Relaxed surfaces of BeSb2Ca2 (I-42d)

Miller indices refer to the conventional cell with roughly a = 6.4 Å, c = 12.3 Å. A slab's termination, or an adsorbate's site, needn't be the most stable one. Unless it was free, the lattice is the bulk crystal's, which may come from another functional.

A (100) slab (8 Be, 16 Ca and 16 Sb atoms), relaxed in r2SCAN+rVV10:
40
Lattice="6.4296 0 0 0 12.484 0 0 0 27.8792" pbc="T T F"
Be 0.032 12.423 8.178
Sb 1.513 1.533 8.606
Ca 4.886 7.725 8.776
Sb 5.154 10.801 9.038
Ca 1.306 4.653 9.082
Sb 4.521 4.77 9.099
Ca 2.088 10.839 9.319
Sb 1.634 7.792 9.402
Ca 4.591 1.755 9.477
Be 3.258 6.251 10.722
Be 0.025 9.308 10.785
Ca 1.505 1.537 11.911
Sb 4.829 7.836 12.046
Sb 1.94 4.65 12.299
Ca 5.219 4.707 12.267
Sb 1.291 10.902 12.391
Ca 4.462 10.918 12.404
Sb 4.773 1.553 12.639
Ca 1.642 7.767 12.708
Be 3.202 3.112 13.898
Be 6.417 0.009 13.981
Sb 1.558 1.568 15.241
Ca 4.857 7.838 15.172
Ca 1.247 4.687 15.475
Sb 4.506 4.703 15.488
Ca 2.004 10.898 15.612
Sb 5.155 10.955 15.58
Sb 1.614 7.769 15.833
Ca 4.72 1.584 15.968
Be 3.24 6.297 17.094
Be 0.043 9.354 17.158
Ca 1.376 1.366 18.402
Sb 4.849 7.813 18.477
Ca 5.303 4.766 18.56
Sb 1.939 4.804 18.841
Sb 1.306 10.835 18.78
Ca 4.521 10.952 18.797
Ca 1.671 7.88 19.103
Sb 4.728 1.588 19.273
Be 3.247 3.182 19.701

A (100) slab (8 Be, 16 Ca and 16 Sb atoms), relaxed in r2SCAN+rVV10:
40
Lattice="6.4296 0 0 0 12.484 0 0 0 28.6482" pbc="T T F"
Ca 1.49 1.629 7.641
Sb 1.976 4.612 7.803
Ca 5.179 4.439 7.856
Sb 4.69 1.356 8.214
Be 3.129 3.113 9.476
Be 6.176 0.188 9.757
Sb 1.554 1.511 10.821
Ca 4.808 7.852 10.753
Ca 1.206 4.764 10.934
Sb 4.477 4.724 11.026
Sb 5.207 10.897 11.081
Ca 2.025 10.932 11.243
Sb 1.589 7.857 11.364
Ca 4.668 1.657 11.591
Be 3.173 6.266 12.643
Be 0.029 9.382 12.752
Ca 1.568 1.54 13.992
Sb 4.826 7.799 13.963
Sb 1.913 4.659 14.213
Ca 5.175 4.686 14.269
Sb 1.302 10.901 14.435
Ca 4.469 10.928 14.379
Sb 4.818 1.557 14.685
Ca 1.647 7.782 14.656
Be 3.186 3.14 15.896
Be 0.042 0.024 16.006
Ca 4.976 7.899 17.057
Sb 1.625 1.615 17.284
Ca 1.19 4.69 17.405
Sb 4.438 4.655 17.567
Sb 5.167 10.966 17.623
Ca 2.009 11.006 17.714
Sb 1.66 7.753 17.827
Ca 4.836 1.61 17.895
Be 3.468 6.43 18.891
Be 0.086 9.355 19.172
Sb 4.954 7.598 20.434
Ca 4.466 10.681 20.793
Sb 1.239 10.854 20.845
Ca 1.725 7.871 21.008

A (001) slab (12 Be, 24 Ca and 24 Sb atoms), relaxed in r2SCAN+rVV10 with the first 38 atoms held:
60
Lattice="6.4296 0 0 0 12.8592 0 0 0 33.746" pbc="T T F"
Ca 1.607 1.223 12.192
Sb 4.822 1.936 12.192
Sb 1.607 4.494 12.192
Ca 4.822 5.207 12.192
Ca 1.607 7.653 12.192
Sb 4.822 8.365 12.192
Sb 1.607 10.924 12.192
Ca 4.822 11.636 12.192
Be 0 3.215 13.752
Be 0 9.644 13.752
Sb 1.279 1.607 15.313
Ca 4.438 1.607 15.313
Ca 1.992 4.822 15.313
Sb 5.15 4.822 15.313
Sb 1.279 8.037 15.313
Ca 4.438 8.037 15.313
Ca 1.992 11.252 15.313
Sb 5.15 11.252 15.313
Be 0 0 16.873
Be 0 6.43 16.873
Sb 4.822 1.279 18.434
Ca 1.607 1.992 18.434
Ca 4.822 4.438 18.434
Sb 1.607 5.15 18.434
Sb 4.822 7.709 18.434
Ca 1.607 8.422 18.434
Ca 4.822 10.867 18.434
Sb 1.607 11.58 18.434
Be 3.215 0 19.994
Be 3.215 6.43 19.994
Sb 1.936 1.607 21.555
Ca 5.207 1.607 21.555
Ca 1.223 4.822 21.555
Sb 4.494 4.822 21.555
Sb 1.936 8.037 21.555
Ca 5.207 8.037 21.555
Ca 1.223 11.252 21.555
Sb 4.494 11.252 21.555
Be 3.215 0 8.461
Sb 1.978 1.786 8.927
Sb 4.451 11.073 8.928
Ca 5.337 1.806 9.129
Sb 4.631 4.745 9.057
Ca 1.449 5.029 9.062
Ca 4.98 7.83 9.062
Sb 1.798 8.114 9.058
Ca 1.093 11.054 9.129
Be 3.29 3.275 10.669
Be 3.14 9.584 10.669
Be 3.215 9.644 23.047
Be 3.215 3.215 23.105
Ca 1.74 7.494 24.586
Ca 4.689 11.795 24.586
Ca 1.439 1.492 24.724
Sb 4.686 1.891 24.707
Sb 1.744 4.539 24.707
Ca 4.991 4.938 24.724
Sb 4.734 8.291 24.79
Sb 1.695 10.999 24.79
Be 0 9.644 25.294

A (101) slab (12 Be, 24 Ca and 24 Sb atoms), relaxed in r2SCAN+rVV10:
60
Lattice="6.4296 0 0 0 14.0425 0 0 0 32.1682" pbc="T T F"
Sb 1.216 10.54 7.459
Ca 4.447 10.622 7.572
Ca 1.666 13.365 8.621
Ca 4.771 6.386 8.742
Sb 1.54 5.955 9.145
Sb 4.872 13.159 9.233
Be 0.079 11.156 9.633
Be 2.953 4.148 9.949
Ca 1.986 9.001 10.167
Sb 2.004 1.957 10.296
Sb 5.153 8.989 10.319
Ca 5.249 1.929 10.449
Be 0.048 6.906 11.062
Be 3.247 13.882 11.101
Sb 4.798 4.866 11.474
Sb 1.645 11.898 11.547
Ca 4.854 11.587 12.11
Ca 1.472 4.582 12.257
Ca 1.266 0.455 13.235
Sb 1.281 7.547 13.193
Ca 4.432 7.547 13.184
Sb 4.532 0.47 13.264
Ca 4.796 3.415 14.321
Ca 1.627 10.472 14.313
Sb 4.836 10.132 14.943
Sb 1.611 3.087 14.958
Be 3.229 1.117 15.389
Be 0.008 8.167 15.356
Sb 5.168 6.032 16.035
Ca 2.011 6.046 16.07
Ca 5.226 13.038 16.099
Sb 1.953 13.052 16.134
Be 0.014 3.924 16.779
Be 3.223 10.917 16.812
Sb 4.826 1.955 17.21
Sb 1.621 8.952 17.225
Ca 1.581 1.626 17.847
Ca 4.842 8.612 17.855
Sb 1.317 4.572 18.904
Ca 4.481 4.586 18.933
Ca 1.217 11.537 18.984
Sb 4.496 11.537 18.975
Ca 4.687 0.459 19.911
Ca 1.64 7.497 20.058
Sb 4.86 7.186 20.621
Sb 1.583 0.175 20.694
Be 0.032 5.202 21.067
Be 3.263 12.178 21.106
Ca 2.034 3.112 21.719
Sb 1.939 10.095 21.849
Sb 5.219 3.084 21.872
Ca 5.2 10.083 22.001
Be 6.167 0.894 22.219
Be 3.293 7.928 22.535
Sb 1.658 5.925 22.936
Sb 4.754 13.129 23.023
Ca 1.556 12.698 23.426
Ca 4.881 5.719 23.547
Ca 1.232 8.462 24.597
Sb 4.431 8.544 24.709

A (110) slab (6 Be, 12 Ca and 12 Sb atoms), relaxed in r2SCAN+rVV10:
30
Lattice="7.7222 0 0 -2.3688 7.3499 0 0 0 26.9298" pbc="T T F"
Sb 0.238 2.959 7.472
Ca 2.401 0.771 7.658
Be 2.327 3.892 7.972
Sb 2.65 6.297 7.961
Ca 5.44 4.708 8.115
Ca 6.685 1.106 9.644
Sb 3.849 2.583 9.729
Be 1.589 7.311 10.05
Sb -0.939 6.581 10.267
Ca 1.244 4.366 10.455
Ca 5.142 4.342 12.047
Sb 2.918 6.605 12.121
Be 5.356 7.324 12.305
Ca 2.786 1.107 12.567
Sb -0.043 2.518 12.589
Sb -1.227 6.193 14.341
Ca 1.601 4.782 14.363
Be 6.541 3.65 14.625
Sb 4.102 2.93 14.809
Ca 6.326 0.667 14.883
Ca 2.429 0.691 16.475
Sb 0.246 2.906 16.663
Be 2.773 3.636 16.88
Sb 2.664 6.257 17.201
Ca 5.501 4.781 17.286
Ca 6.625 1.033 18.815
Be 3.511 0.217 18.957
Sb 3.835 2.622 18.969
Ca 1.216 4.446 19.272
Sb -0.946 6.634 19.458
